Relaxed crystal structures

NaHgSb (P4/nmm), relaxed in r2SCAN:
{"group": "P4/nmm", "origin": 2, "cell": {"a": 4.743, "c": 7.404}, "sites": [["Hg", "2a", 0.75, 0.25, 0], ["Sb", "2c", 0.25, 0.25, 0.2442], ["Na", "2c", 0.25, 0.25, 0.6766]]}

NaPt2Sb2 (P4/nmm), relaxed in r2SCAN:
{"group": "P4/nmm", "origin": 2, "cell": {"a": 4.702, "c": 10.319}, "sites": [["Na", "2c", 0.25, 0.25, 0.2342], ["Pt", "2a", 0.75, 0.25, 0], ["Sb", "2c", 0.25, 0.25, 0.877], ["Sb", "2b", 0.75, 0.25, 0.5], ["Pt", "2c", 0.25, 0.25, 0.6225]]}

Na3Au3Sb2 (R-3m), relaxed in r2SCAN:
{"group": "R-3m", "cell": {"a": 5.753, "c": 21.049}, "sites": [["Au", "9e", 0.5, 0, 0], ["Sb", "6c", 0, 0, 0.2313], ["Na", "6c", 0, 0, 0.0785], ["Na", "3b", 0, 0, 0.5]]}

NaPt2PbSb (P4/nmm), relaxed in r2SCAN:
{"group": "P4/nmm", "origin": 2, "cell": {"a": 4.73, "c": 10.572}, "sites": [["Na", "2c", 0.25, 0.25, 0.228], ["Pt", "2a", 0.75, 0.25, 0], ["Sb", "2c", 0.25, 0.25, 0.8837], ["Pb", "2b", 0.75, 0.25, 0.5], ["Pt", "2c", 0.25, 0.25, 0.6413]]}

Na3Pt3Sb2 (R-3m), relaxed in r2SCAN:
{"group": "R-3m", "cell": {"a": 5.517, "c": 20.083}, "sites": [["Pt", "9e", 0.5, 0, 0], ["Sb", "6c", 0, 0, 0.2279], ["Na", "6c", 0, 0, 0.0722], ["Na", "3b", 0, 0, 0.5]]}

NaPtSb (P4/nmm), no spin, relaxed in r2SCAN:
{"group": "P4/nmm", "origin": 2, "cell": {"a": 4.598, "c": 6.748}, "sites": [["Pt", "2a", 0.75, 0.25, 0], ["Sb", "2c", 0.25, 0.25, 0.2038], ["Na", "2c", 0.25, 0.25, 0.6832]]}

Na2Au3Sb2 (R-3m), relaxed in r2SCAN:
{"group": "R-3m", "cell": {"a": 5.657, "c": 21.574}, "sites": [["Au", "9e", 0.5, 0, 0], ["Sb", "6c", 0, 0, 0.2328], ["Na", "6c", 0, 0, 0.0836]]}
